Relaxed structures from a DFT study of Rh(CH2CHCH2)(CH2CHCH) adsorbed on Rh(211)

They can include metastable forms and reference structures, such as a clean host or a free molecule. Learned potentials proposed many of the starting structures, and made any amorphous part.

A slab (C6H9Rh73), relaxed in rev-vdW-DF2 with the first 36 atoms held:
88
Lattice="10.4379 0 0 -2.0876 10.227 0 0 0 25" pbc="T T F"
Rh 9.394 0.852 6
Rh 7.307 2.557 6
Rh 5.219 4.261 6
Rh 3.131 5.966 6
Rh 1.044 7.67 6
Rh -1.044 9.375 6
Rh 3.479 0 6.778
Rh 1.392 1.704 6.778
Rh -0.696 3.409 6.778
Rh 7.654 5.114 6.778
Rh 5.567 6.818 6.778
Rh 3.479 8.523 6.778
Rh 5.915 0.852 7.556
Rh 3.827 2.557 7.556
Rh 1.74 4.261 7.556
Rh -0.348 5.966 7.556
Rh 8.002 7.67 7.556
Rh 5.915 9.375 7.556
Rh 0 0 8.334
Rh 8.35 1.704 8.334
Rh 6.263 3.409 8.334
Rh 4.175 5.114 8.334
Rh 2.088 6.818 8.334
Rh 0 8.523 8.334
Rh 2.436 0.852 9.112
Rh 0.348 2.557 9.112
Rh 8.698 4.261 9.112
Rh 6.611 5.966 9.112
Rh 4.523 7.67 9.112
Rh 2.436 9.375 9.112
Rh 6.959 0 9.89
Rh 4.871 1.704 9.89
Rh 2.783 3.409 9.89
Rh 0.696 5.114 9.89
Rh -1.392 6.818 9.89
Rh 6.959 8.523 9.89
Rh 1.028 7.659 10.638
Rh 9.389 0.843 10.663
Rh 7.298 2.54 10.651
Rh 5.209 4.249 10.667
Rh 3.122 5.951 10.655
Rh -1.057 9.371 10.659
Rh 1.381 1.692 11.394
Rh 9.725 3.387 11.405
Rh 7.634 5.089 11.409
Rh 5.561 6.801 11.405
Rh 3.46 8.501 11.395
Rh 1.371 10.207 11.398
Rh 5.914 0.849 12.176
Rh 3.81 2.566 12.204
Rh 1.753 4.248 12.199
Rh -0.341 5.962 12.175
Rh 7.997 7.676 12.19
Rh 5.91 9.346 12.194
Rh 8.359 1.697 13.041
Rh 6.26 3.394 13.02
Rh 4.207 5.096 13.003
Rh 2.062 6.847 13.004
Rh -0.009 8.518 13.026
Rh 8.345 10.215 13.059
Rh 2.426 0.833 13.686
Rh 0.34 2.546 13.695
Rh 8.71 4.238 13.689
Rh 2.413 9.385 13.693
Rh 6.664 5.925 13.761
Rh 4.475 7.677 13.774
Rh 6.92 0.003 14.414
Rh 4.852 1.651 14.41
Rh 0.687 5.112 14.437
Rh -1.368 6.781 14.415
Rh 6.885 8.445 14.498
Rh 2.759 3.343 14.595
Rh 3.154 5.924 15.183
C 4.514 7.372 15.824
H 5.816 4.957 15.935
C 6.498 5.817 15.876
C 5.91 7.128 16.12
H 7.458 5.633 16.377
H 4.035 8.169 16.419
C 2.115 2.759 16.561
H 2.259 1.683 16.683
H 1.099 3.114 16.764
C 3.209 3.632 16.792
H 4.203 3.181 16.902
H 6.407 7.779 16.866
C 3.1 5.041 17.115
H 2.116 5.366 17.486
H 3.935 5.451 17.692

A slab (C6H9Rh73), relaxed in rev-vdW-DF2 with the first 36 atoms held:
88
Lattice="10.4379 0 0 -2.0876 10.227 0 0 0 25" pbc="T T F"
Rh 9.394 0.852 6
Rh 7.307 2.557 6
Rh 5.219 4.261 6
Rh 3.131 5.966 6
Rh 1.044 7.67 6
Rh -1.044 9.375 6
Rh 3.479 0 6.778
Rh 1.392 1.704 6.778
Rh -0.696 3.409 6.778
Rh 7.654 5.114 6.778
Rh 5.567 6.818 6.778
Rh 3.479 8.523 6.778
Rh 5.915 0.852 7.556
Rh 3.827 2.557 7.556
Rh 1.74 4.261 7.556
Rh -0.348 5.966 7.556
Rh 8.002 7.67 7.556
Rh 5.915 9.375 7.556
Rh 0 0 8.334
Rh 8.35 1.704 8.334
Rh 6.263 3.409 8.334
Rh 4.175 5.114 8.334
Rh 2.088 6.818 8.334
Rh 0 8.523 8.334
Rh 2.436 0.852 9.112
Rh 0.348 2.557 9.112
Rh 8.698 4.261 9.112
Rh 6.611 5.966 9.112
Rh 4.523 7.67 9.112
Rh 2.436 9.375 9.112
Rh 6.959 0 9.89
Rh 4.871 1.704 9.89
Rh 2.783 3.409 9.89
Rh 0.696 5.114 9.89
Rh -1.392 6.818 9.89
Rh 6.959 8.523 9.89
Rh 3.119 5.954 10.647
Rh 1.021 7.665 10.632
Rh 9.387 0.843 10.662
Rh 7.3 2.539 10.662
Rh 5.211 4.245 10.653
Rh -1.059 9.361 10.656
Rh 1.382 1.679 11.404
Rh 9.736 3.389 11.4
Rh 7.643 5.095 11.405
Rh 5.552 6.794 11.397
Rh 3.459 8.504 11.395
Rh 1.383 10.196 11.422
Rh 5.915 0.851 12.239
Rh 3.826 2.559 12.196
Rh 1.741 4.255 12.178
Rh -0.343 5.961 12.187
Rh 7.991 7.689 12.204
Rh 5.902 9.366 12.19
Rh 0.003 0.012 13.041
Rh 8.355 1.709 13.044
Rh 6.277 3.414 13.017
Rh 4.203 5.102 13.004
Rh 2.06 6.808 13.004
Rh -0.013 8.517 13.021
Rh 2.421 0.824 13.699
Rh 0.356 2.56 13.708
Rh 8.719 4.253 13.71
Rh 6.632 5.948 13.695
Rh 4.478 7.636 13.729
Rh 2.403 9.356 13.752
Rh 4.849 1.711 14.446
Rh 0.703 5.101 14.449
Rh 9.026 6.768 14.421
Rh 2.771 3.374 14.491
Rh 6.956 8.46 14.462
Rh 4.864 10.203 14.499
Rh 3.134 5.973 15.263
C 3.442 8.129 15.468
H 2.326 8.25 15.61
H 6.182 8.125 16.226
C 4.219 9.08 16.248
H 4.727 2.443 16.318
C 3.849 3.165 16.276
H 5.333 4.764 16.283
C 5.661 9.14 16.257
C 4.29 4.543 16.536
H 3.065 2.784 16.949
H 3.676 9.72 16.955
H 6.134 9.819 16.972
C 3.57 5.485 17.306
H 2.642 5.178 17.801
H 4.104 6.316 17.773

A slab (C6H9Rh73), relaxed in rev-vdW-DF2 with the first 36 atoms held:
88
Lattice="10.4379 0 0 -2.0876 10.227 0 0 0 25" pbc="T T F"
Rh 9.394 0.852 6
Rh 7.307 2.557 6
Rh 5.219 4.261 6
Rh 3.131 5.966 6
Rh 1.044 7.67 6
Rh -1.044 9.375 6
Rh 3.479 0 6.778
Rh 1.392 1.704 6.778
Rh -0.696 3.409 6.778
Rh 7.654 5.114 6.778
Rh 5.567 6.818 6.778
Rh 3.479 8.523 6.778
Rh 5.915 0.852 7.556
Rh 3.827 2.557 7.556
Rh 1.74 4.261 7.556
Rh -0.348 5.966 7.556
Rh 8.002 7.67 7.556
Rh 5.915 9.375 7.556
Rh 0 0 8.334
Rh 8.35 1.704 8.334
Rh 6.263 3.409 8.334
Rh 4.175 5.114 8.334
Rh 2.088 6.818 8.334
Rh 0 8.523 8.334
Rh 2.436 0.852 9.112
Rh 0.348 2.557 9.112
Rh 8.698 4.261 9.112
Rh 6.611 5.966 9.112
Rh 4.523 7.67 9.112
Rh 2.436 9.375 9.112
Rh 6.959 0 9.89
Rh 4.871 1.704 9.89
Rh 2.783 3.409 9.89
Rh 0.696 5.114 9.89
Rh -1.392 6.818 9.89
Rh 6.959 8.523 9.89
Rh 7.298 2.544 10.647
Rh 3.118 5.957 10.639
Rh -1.052 9.365 10.65
Rh 9.386 0.838 10.655
Rh 5.214 4.243 10.651
Rh 1.028 7.659 10.651
Rh 1.374 1.684 11.399
Rh 9.725 3.39 11.404
Rh 7.629 5.102 11.43
Rh 5.559 6.787 11.424
Rh 3.463 8.505 11.4
Rh 1.37 10.208 11.399
Rh 5.908 0.864 12.18
Rh 3.809 2.563 12.2
Rh 1.746 4.264 12.18
Rh -0.335 5.961 12.202
Rh 7.998 7.659 12.182
Rh 5.918 9.369 12.173
Rh 8.345 1.7 13.031
Rh 6.278 3.401 13.032
Rh 4.175 5.128 12.977
Rh 2.091 6.814 12.996
Rh -0.001 8.518 13.044
Rh -2.085 10.22 13.038
Rh 2.429 0.816 13.698
Rh 0.328 2.535 13.689
Rh 8.711 4.245 13.697
Rh 4.503 7.681 13.701
Rh 2.43 9.37 13.693
Rh 6.593 5.953 13.958
Rh 4.88 1.669 14.438
Rh 9.05 6.794 14.426
Rh 6.912 8.537 14.41
Rh 4.831 10.194 14.414
Rh 2.721 3.296 14.501
Rh 0.716 5.092 14.458
Rh 5.038 4.247 15.271
H 2.594 6.437 15.833
C 6.992 6.158 16.057
H 7.431 3.394 16.221
C 1.791 5.764 16.158
H 8.105 6.022 16.186
C 3.418 3.752 16.386
H 6.708 7.174 16.394
C 2.163 4.431 16.547
C 6.541 3.749 16.752
C 6.245 5.128 16.813
H 1.014 6.249 16.762
H 3.564 2.906 17.076
H 1.434 3.901 17.175
H 6.155 3.082 17.526
H 5.57 5.489 17.598

A slab (C6H9Rh73), relaxed in rev-vdW-DF2 with the first 36 atoms held:
88
Lattice="10.4379 0 0 -2.0876 10.227 0 0 0 25" pbc="T T F"
Rh 9.394 0.852 6
Rh 7.307 2.557 6
Rh 5.219 4.261 6
Rh 3.131 5.966 6
Rh 1.044 7.67 6
Rh -1.044 9.375 6
Rh 3.479 0 6.778
Rh 1.392 1.704 6.778
Rh -0.696 3.409 6.778
Rh 7.654 5.114 6.778
Rh 5.567 6.818 6.778
Rh 3.479 8.523 6.778
Rh 5.915 0.852 7.556
Rh 3.827 2.557 7.556
Rh 1.74 4.261 7.556
Rh -0.348 5.966 7.556
Rh 8.002 7.67 7.556
Rh 5.915 9.375 7.556
Rh 0 0 8.334
Rh 8.35 1.704 8.334
Rh 6.263 3.409 8.334
Rh 4.175 5.114 8.334
Rh 2.088 6.818 8.334
Rh 0 8.523 8.334
Rh 2.436 0.852 9.112
Rh 0.348 2.557 9.112
Rh 8.698 4.261 9.112
Rh 6.611 5.966 9.112
Rh 4.523 7.67 9.112
Rh 2.436 9.375 9.112
Rh 6.959 0 9.89
Rh 4.871 1.704 9.89
Rh 2.783 3.409 9.89
Rh 0.696 5.114 9.89
Rh -1.392 6.818 9.89
Rh 6.959 8.523 9.89
Rh 9.371 0.847 10.63
Rh 7.288 2.548 10.647
Rh 1.042 7.651 10.641
Rh 5.207 4.252 10.652
Rh 3.121 5.948 10.655
Rh -1.052 9.357 10.652
Rh 1.379 1.679 11.401
Rh 9.718 3.393 11.405
Rh 7.633 5.094 11.405
Rh 5.557 6.793 11.403
Rh 3.464 8.506 11.405
Rh 1.37 10.202 11.416
Rh 5.921 0.859 12.187
Rh 3.817 2.547 12.191
Rh 1.722 4.272 12.196
Rh -0.354 5.977 12.191
Rh 8.024 7.65 12.2
Rh 5.921 9.368 12.178
Rh -0.001 0.012 12.964
Rh 8.338 1.703 13.005
Rh 6.253 3.41 13.04
Rh 4.174 5.119 13.046
Rh 2.081 6.835 13.02
Rh -0.002 8.528 13.053
Rh 0.333 2.554 13.689
Rh 8.673 4.244 13.695
Rh 6.594 5.955 13.711
Rh 4.499 7.654 13.688
Rh 2.454 9.37 13.713
Rh 2.421 0.835 13.778
Rh 4.849 1.66 14.423
Rh 2.748 3.369 14.413
Rh 0.711 5.073 14.442
Rh 9.003 6.792 14.549
Rh 6.898 8.483 14.485
Rh 4.911 10.211 14.5
Rh -1.167 9.419 15.29
H 9.734 1.364 15.626
C 6.347 9.848 15.9
C 9.651 0.394 16.141
H 1.115 8.178 16.116
C -0.417 5.867 16.244
H 0.702 5.63 16.301
C 0.15 8.351 16.61
H -1.032 5.069 16.669
C -0.728 7.208 16.677
H 5.936 9.32 16.783
C 0.182 0.082 17.12
H 8.832 7.297 17.328
H 0.889 0.853 17.439
H 0.225 8.965 17.513
H 8.322 9.525 17.855

A slab (C6H9Rh73), relaxed in rev-vdW-DF2 with the first 36 atoms held:
88
Lattice="10.4379 0 0 -2.0876 10.227 0 0 0 25" pbc="T T F"
Rh 9.394 0.852 6
Rh 7.307 2.557 6
Rh 5.219 4.261 6
Rh 3.131 5.966 6
Rh 1.044 7.67 6
Rh -1.044 9.375 6
Rh 3.479 0 6.778
Rh 1.392 1.704 6.778
Rh -0.696 3.409 6.778
Rh 7.654 5.114 6.778
Rh 5.567 6.818 6.778
Rh 3.479 8.523 6.778
Rh 5.915 0.852 7.556
Rh 3.827 2.557 7.556
Rh 1.74 4.261 7.556
Rh -0.348 5.966 7.556
Rh 8.002 7.67 7.556
Rh 5.915 9.375 7.556
Rh 0 0 8.334
Rh 8.35 1.704 8.334
Rh 6.263 3.409 8.334
Rh 4.175 5.114 8.334
Rh 2.088 6.818 8.334
Rh 0 8.523 8.334
Rh 2.436 0.852 9.112
Rh 0.348 2.557 9.112
Rh 8.698 4.261 9.112
Rh 6.611 5.966 9.112
Rh 4.523 7.67 9.112
Rh 2.436 9.375 9.112
Rh 6.959 0 9.89
Rh 4.871 1.704 9.89
Rh 2.783 3.409 9.89
Rh 0.696 5.114 9.89
Rh -1.392 6.818 9.89
Rh 6.959 8.523 9.89
Rh 9.388 0.85 10.644
Rh 5.213 4.246 10.649
Rh 3.13 5.947 10.624
Rh 1.037 7.652 10.649
Rh 7.303 2.546 10.652
Rh -1.048 9.363 10.664
Rh 1.375 1.691 11.403
Rh 9.722 3.395 11.4
Rh 7.632 5.096 11.4
Rh 5.533 6.805 11.433
Rh 3.469 8.494 11.424
Rh 1.379 10.202 11.409
Rh 5.898 0.818 12.187
Rh 3.83 2.553 12.175
Rh 1.727 4.271 12.18
Rh -0.371 5.98 12.209
Rh 8.002 7.666 12.185
Rh 5.923 9.355 12.197
Rh 0.006 0.007 13.016
Rh 8.354 1.7 13.044
Rh 6.271 3.396 13.039
Rh 4.173 5.088 12.992
Rh 2.112 6.794 12.968
Rh -0.017 8.544 13.002
Rh 2.432 0.874 13.706
Rh 0.341 2.563 13.703
Rh 8.691 4.239 13.7
Rh 6.587 5.923 13.673
Rh 4.513 7.619 13.888
Rh 2.424 9.358 13.863
Rh 6.976 0.018 14.412
Rh 4.84 1.71 14.419
Rh 2.743 3.378 14.415
Rh 0.693 5.12 14.443
Rh 6.959 8.535 14.433
Rh 8.964 6.741 14.551
Rh 0.95 7.653 15.182
H 3.294 6.007 15.684
C 4.133 6.704 15.79
C 2.568 8.734 15.827
C 3.857 8.081 16.016
H 5.034 6.271 16.235
C 7.927 7.463 16.308
H 7.622 8.544 16.402
H 2.375 9.558 16.534
H 7.163 6.759 16.648
H 4.608 8.647 16.592
C -1.163 7.182 16.745
H -0.392 9.21 16.843
C -0.112 8.152 16.937
H -1.006 6.2 17.201
H 0.576 7.95 17.767
